Relaxed surfaces of C11V16Cd8 (P2/m)

Miller indices refer to the conventional cell with roughly a = 5.1 Å, b = 5.9 Å, c = 14.3 Å, beta = 96.9°. A slab's termination, or an adsorbate's site, needn't be the most stable one. Unless it was free, the lattice is the bulk crystal's, which may come from another functional.

A (001) slab (11 C, 8 Cd and 16 V atoms), relaxed in r2SCAN:
35
Lattice="5.1154 0 0 0 5.9237 0 0 0 26.1963" pbc="T T F"
Cd 5.086 0 7.294
Cd 2.541 1.477 7.289
Cd 5.102 2.962 7.268
Cd 2.541 4.447 7.289
V 3.377 0 9.724
V 0.818 1.489 9.662
V 3.419 2.962 9.656
V 0.818 4.434 9.662
C 1.687 0 10.695
C 4.233 1.475 10.686
C 1.687 2.962 10.671
C 4.233 4.449 10.686
V 0.095 0 11.868
V 2.485 1.564 11.854
V 2.485 4.359 11.854
V 5.054 2.962 11.956
C 0.814 1.466 13.098
C 3.372 2.962 13.098
C 0.814 4.457 13.098
V 1.69 2.962 14.24
V 1.533 0 14.328
V 4.258 1.564 14.342
V 4.258 4.359 14.342
C 5.057 0 15.502
C 2.51 1.475 15.51
C 5.057 2.962 15.525
C 2.51 4.449 15.51
V 3.367 0 16.472
V 0.81 1.489 16.535
V 3.325 2.962 16.541
V 0.81 4.434 16.535
Cd 1.658 0 18.903
Cd 4.203 1.477 18.907
Cd 1.641 2.962 18.929
Cd 4.203 4.447 18.907

A (001) slab with O added as an adsorbate (11 C, 8 Cd, 1 O and 16 V atoms), relaxed in r2SCAN with the first 27 atoms held:
36
Lattice="5.1154 0 0 0 5.9237 0 0 0 26.1963" pbc="T T F"
Cd 5.086 0 6.044
Cd 2.541 1.477 6.039
Cd 5.102 2.962 6.018
Cd 2.541 4.447 6.039
V 0.818 1.489 8.412
V 3.419 2.962 8.406
V 0.818 4.434 8.412
V 3.377 0 8.474
C 1.687 0 9.445
C 4.233 1.475 9.436
C 1.687 2.962 9.421
C 4.233 4.449 9.436
V 0.095 0 10.618
V 2.485 1.564 10.604
V 2.485 4.359 10.604
V 5.054 2.962 10.706
C 0.814 1.466 11.848
C 3.372 2.962 11.848
C 0.814 4.457 11.848
V 1.69 2.962 12.99
V 1.533 0 13.078
V 4.258 1.564 13.092
V 4.258 4.359 13.092
C 5.057 0 14.252
C 2.51 1.475 14.26
C 5.057 2.962 14.275
C 2.51 4.449 14.26
V 3.365 0 15.2
V 0.802 1.465 15.291
V 3.332 2.962 15.306
V 0.802 4.458 15.291
Cd 1.641 2.962 17.605
Cd 1.573 0 17.696
Cd 4.229 1.544 17.717
Cd 4.229 4.38 17.717
O 3.34 0 18.914

A (001) slab with O added as an adsorbate (11 C, 8 Cd, 1 O and 16 V atoms), relaxed in r2SCAN with the first 27 atoms held:
36
Lattice="5.1154 0 0 0 5.9237 0 0 0 26.1963" pbc="T T F"
Cd 5.086 0 6.044
Cd 2.541 1.477 6.039
Cd 5.102 2.962 6.018
Cd 2.541 4.447 6.039
V 0.818 1.489 8.412
V 3.419 2.962 8.406
V 0.818 4.434 8.412
V 3.377 0 8.474
C 1.687 0 9.445
C 4.233 1.475 9.436
C 1.687 2.962 9.421
C 4.233 4.449 9.436
V 0.095 0 10.618
V 2.485 1.564 10.604
V 2.485 4.359 10.604
V 5.054 2.962 10.706
C 0.814 1.466 11.848
C 3.372 2.962 11.848
C 0.814 4.457 11.848
V 1.69 2.962 12.99
V 1.533 0 13.078
V 4.258 1.564 13.092
V 4.258 4.359 13.092
C 5.057 0 14.252
C 2.51 1.475 14.26
C 5.057 2.962 14.275
C 2.51 4.449 14.26
V 3.366 0 15.207
V 0.793 1.49 15.295
V 3.324 2.964 15.279
V 0.826 4.436 15.311
Cd 4.214 4.426 17.579
Cd 4.212 1.468 17.663
Cd 1.62 2.992 17.745
Cd 1.62 5.854 17.711
O 2.495 1.44 18.964

A (001) slab (11 C, 8 Cd and 16 V atoms), relaxed in HSE06+D4 with the first 27 atoms held:
35
Lattice="5.1154 0 0 0 5.9237 0 0 0 26.1963" pbc="T T F"
Cd 5.086 0 6.044
Cd 2.541 1.477 6.039
Cd 5.102 2.962 6.018
Cd 2.541 4.447 6.039
V 0.818 1.489 8.412
V 3.419 2.962 8.406
V 0.818 4.434 8.412
V 3.377 0 8.474
C 1.687 0 9.445
C 4.233 1.475 9.436
C 1.687 2.962 9.421
C 4.233 4.449 9.436
V 0.095 0 10.618
V 2.485 1.564 10.604
V 2.485 4.359 10.604
V 5.054 2.962 10.706
C 0.814 1.466 11.848
C 3.372 2.962 11.848
C 0.814 4.457 11.848
V 1.69 2.962 12.99
V 1.533 0 13.078
V 4.258 1.564 13.092
V 4.258 4.359 13.092
C 5.057 0 14.252
C 2.51 1.475 14.26
C 5.057 2.962 14.275
C 2.51 4.449 14.26
V 3.369 0 15.19
V 0.807 1.487 15.243
V 0.807 4.437 15.243
V 3.331 2.962 15.253
Cd 1.663 0 17.58
Cd 4.205 1.477 17.591
Cd 1.644 2.962 17.603
Cd 4.205 4.447 17.591

A (001) slab with O added as an adsorbate (11 C, 8 Cd, 1 O and 16 V atoms), relaxed in HSE06+D4 with the first 27 atoms held:
36
Lattice="5.1154 0 0 0 5.9237 0 0 0 26.1963" pbc="T T F"
Cd 5.086 0 6.044
Cd 2.541 1.477 6.039
Cd 5.102 2.962 6.018
Cd 2.541 4.447 6.039
V 0.818 1.489 8.412
V 3.419 2.962 8.406
V 0.818 4.434 8.412
V 3.377 0 8.474
C 1.687 0 9.445
C 4.233 1.475 9.436
C 1.687 2.962 9.421
C 4.233 4.449 9.436
V 0.095 0 10.618
V 2.485 1.564 10.604
V 2.485 4.359 10.604
V 5.054 2.962 10.706
C 0.814 1.466 11.848
C 3.372 2.962 11.848
C 0.814 4.457 11.848
V 1.69 2.962 12.99
V 1.533 0 13.078
V 4.258 1.564 13.092
V 4.258 4.359 13.092
C 5.057 0 14.252
C 2.51 1.475 14.26
C 5.057 2.962 14.275
C 2.51 4.449 14.26
V 3.366 0 15.164
V 0.798 1.46 15.251
V 3.337 2.962 15.268
V 0.798 4.463 15.251
Cd 1.647 2.962 17.513
Cd 1.584 0 17.62
Cd 4.235 1.541 17.637
Cd 4.235 4.383 17.637
O 3.349 0 18.818
